Relaxed structures: P21/m Pt6Si5(001) on P-3m1 MgCl2(0001)

1 cell of Pt6Si5(001) on 2 of MgCl2(0001), with [010] along [11-20]; the film is strained by +2.8% and +1.4% in the plane and −1.3% along its normal. The learned potential PET-MAD placed the film on the substrate, for up to three pairs of terminations. DFT then relaxed up to 6 Å on each side of the interface, with the rest of the substrate held and the rest of the film rigid, and the same atoms of each slab alone.

The interface (16 Cl, 8 Mg, 12 Pt and 10 Si atoms), relaxed in r2SCAN+rVV10:
46
Lattice="3.6148 0 0 0 6.261 0 0 0 50.4" pbc="T T F"
Cl 1.804 1.04 7.005
Cl 3.611 4.17 7.005
Mg 1.801 3.126 8.383
Mg 3.608 6.256 8.383
Cl 3.61 2.082 9.748
Cl 1.803 5.213 9.748
Cl 1.807 1.044 12.841
Cl 0 4.174 12.841
Mg 0 0 14.207
Mg 1.807 3.13 14.207
Cl 0 2.087 15.574
Cl 1.807 5.218 15.574
Cl 1.807 1.044 18.686
Cl 0 4.174 18.686
Mg 0 0 20.052
Mg 1.807 3.13 20.052
Cl 0 2.087 21.418
Cl 1.807 5.218 21.418
Cl 1.808 1.11 24.41
Cl 0.001 4.246 24.404
Mg 0.001 0.071 25.777
Mg 1.807 3.203 25.768
Cl 3.613 2.169 27.136
Cl 1.809 5.284 27.143
Pt 1.714 4.616 30.326
Si 1.713 0.773 30.407
Pt 3.52 2.304 30.404
Si 3.522 4.347 31.751
Si 3.521 1.52 32.626
Pt 1.712 6.041 32.691
Pt 3.519 4.301 34.13
Pt 1.713 2.011 34.233
Si 1.711 5.766 35.083
Si 3.523 2.647 35.913
Pt 1.716 1.255 36.938
Pt 3.524 4.991 36.85
Si 1.717 3.613 37.876
Si 3.524 0.474 38.709
Pt 1.716 1.942 39.643
Pt 3.521 4.239 39.56
Pt 3.517 0.199 41.108
Si 1.715 4.71 41.17
Si 1.716 1.865 42.043
Pt 1.721 3.915 43.378
Si 3.53 5.458 43.402
Pt 3.522 1.603 43.504

The strained slab of P21/m Pt6Si5(001) alone (12 Pt and 10 Si atoms), relaxed in r2SCAN+rVV10:
22
Lattice="3.6148 0 0 0 6.261 0 0 0 26.88" pbc="T T F"
Si 1.706 0.77 6.903
Pt 1.707 4.62 6.867
Pt 3.514 2.301 6.961
Si 3.514 4.354 8.294
Si 3.513 1.502 9.169
Pt 1.704 6.039 9.239
Pt 3.512 4.301 10.677
Pt 1.706 2.006 10.785
Si 1.704 5.764 11.629
Si 3.515 2.646 12.459
Pt 3.516 4.99 13.396
Pt 1.708 1.254 13.484
Si 1.709 3.612 14.422
Si 3.516 0.473 15.255
Pt 3.513 4.238 16.106
Pt 1.708 1.941 16.189
Pt 3.509 0.198 17.654
Si 1.707 4.709 17.716
Si 1.708 1.864 18.589
Pt 1.713 3.914 19.924
Si 3.522 5.457 19.948
Pt 3.515 1.602 20.05

The interface (16 Cl, 8 Mg, 12 Pt and 10 Si atoms), relaxed in r2SCAN+rVV10:
46
Lattice="3.6148 0 0 0 6.261 0 0 0 50.4" pbc="T T F"
Cl 1.804 1.04 6.692
Cl 3.611 4.17 6.692
Mg 1.801 3.126 8.07
Mg 3.608 6.256 8.07
Cl 3.61 2.082 9.435
Cl 1.803 5.213 9.435
Cl 1.807 1.044 12.528
Cl 0 4.174 12.528
Mg 0 0 13.894
Mg 1.807 3.13 13.894
Cl 0 2.087 15.26
Cl 1.807 5.218 15.26
Cl 1.807 1.044 18.373
Cl 0 4.174 18.373
Mg 0 0 19.739
Mg 1.807 3.13 19.739
Cl 0 2.087 21.105
Cl 1.807 5.218 21.105
Cl 1.812 1.019 24.13
Cl 0.004 4.143 24.125
Mg 1.812 3.101 25.497
Mg 0.006 6.234 25.497
Cl 0.004 2.062 26.871
Cl 1.814 5.185 26.857
Si 0.089 0.478 30.144
Pt 1.897 5.224 30.15
Pt 0.088 2.816 30.559
Pt 1.894 1.121 32.003
Si 1.895 3.5 32.084
Pt 0.087 5.053 32.336
Si 0.087 0.761 33.663
Pt 1.895 2.36 34.467
Si 0.089 4.241 34.535
Pt 0.087 0.633 36.021
Pt 1.896 4.533 36.122
Si 1.895 2.101 36.945
Si 0.092 5.243 37.775
Pt 0.092 1.326 38.713
Pt 1.899 3.851 38.8
Si 1.901 6.251 39.776
Si 0.098 3.073 40.633
Pt 1.905 4.542 41.413
Pt 0.088 0.74 41.477
Si 1.899 0.946 43.142
Pt 0.093 2.962 43.157
Si 1.9 4.566 43.771

The strained slab of P21/m Pt6Si5(001) alone (12 Pt and 10 Si atoms), relaxed in r2SCAN+rVV10:
22
Lattice="3.6148 0 0 0 6.261 0 0 0 26.88" pbc="T T F"
Si 0.082 0.453 6.58
Pt 1.889 5.215 6.655
Pt 0.092 2.781 7.061
Pt 1.904 1.086 8.517
Si 1.898 3.466 8.573
Pt 0.091 5.02 8.837
Si 0.092 0.729 10.163
Pt 1.892 2.334 10.974
Si 0.088 4.198 11.032
Pt 0.087 0.608 12.524
Pt 1.896 4.509 12.625
Si 1.895 2.076 13.448
Si 0.092 5.218 14.278
Pt 0.093 1.302 15.216
Pt 1.9 3.826 15.303
Si 1.901 6.226 16.28
Si 0.098 3.049 17.136
Pt 1.905 4.517 17.916
Pt 0.089 0.716 17.98
Si 1.899 0.921 19.645
Pt 0.093 2.937 19.66
Si 1.901 4.542 20.274

The interface (16 Cl, 8 Mg, 12 Pt and 10 Si atoms), relaxed in r2SCAN+rVV10:
46
Lattice="3.6148 0 0 0 6.261 0 0 0 50.4" pbc="T T F"
Cl 1.804 1.04 6.757
Cl 3.611 4.17 6.757
Mg 1.801 3.126 8.135
Mg 3.608 6.256 8.135
Cl 3.61 2.082 9.499
Cl 1.803 5.213 9.499
Cl 1.807 1.044 12.593
Cl 0 4.174 12.593
Mg 0 0 13.959
Mg 1.807 3.13 13.959
Cl 0 2.087 15.325
Cl 1.807 5.218 15.325
Cl 1.807 1.044 18.438
Cl 0 4.174 18.438
Mg 0 0 19.803
Mg 1.807 3.13 19.803
Cl 0 2.087 21.17
Cl 1.807 5.218 21.17
Cl 1.821 1.036 24.155
Cl 0.014 4.147 24.18
Mg 0.014 6.257 25.511
Mg 1.821 3.098 25.558
Cl 0.014 2.054 26.924
Cl 1.821 5.21 26.873
Si 1.767 4.843 30.038
Pt 3.574 3.498 30.662
Si 1.769 0.882 30.794
Pt 3.577 1.196 32.327
Pt 1.77 5.049 32.485
Si 3.576 3.553 33.169
Si 1.767 0.507 34.092
Pt 3.573 1.878 35.066
Pt 1.765 4.345 35.092
Si 3.573 5.77 36.049
Si 1.765 2.648 36.882
Pt 1.763 5.073 37.705
Pt 3.574 1.171 37.798
Si 3.572 4.842 39.288
Pt 1.766 2.941 39.385
Si 3.572 1.355 40.164
Pt 3.571 5.632 41.493
Pt 1.762 1.68 41.821
Si 1.763 4.066 41.756
Pt 3.579 3.398 43.268
Si 3.579 1.056 43.721
Pt 1.771 5.803 43.701

The strained slab of P21/m Pt6Si5(001) alone (12 Pt and 10 Si atoms), relaxed in r2SCAN+rVV10:
22
Lattice="3.6148 0 0 0 6.261 0 0 0 26.88" pbc="T T F"
Si 1.77 4.86 6.564
Pt 3.578 3.525 7.224
Si 1.766 0.894 7.353
Pt 3.574 1.212 8.88
Pt 1.769 5.061 9.025
Si 3.576 3.566 9.723
Si 1.765 0.51 10.644
Pt 3.572 1.88 11.617
Pt 1.764 4.346 11.636
Si 3.571 5.766 12.599
Si 1.764 2.644 13.432
Pt 3.573 1.167 14.348
Pt 1.762 5.069 14.255
Si 3.571 4.838 15.837
Pt 1.764 2.937 15.934
Si 3.571 1.352 16.714
Pt 3.569 5.629 18.043
Si 1.761 4.063 18.305
Pt 1.76 1.676 18.37
Pt 3.577 3.395 19.817
Si 3.578 1.053 20.271
Pt 1.769 5.8 20.25
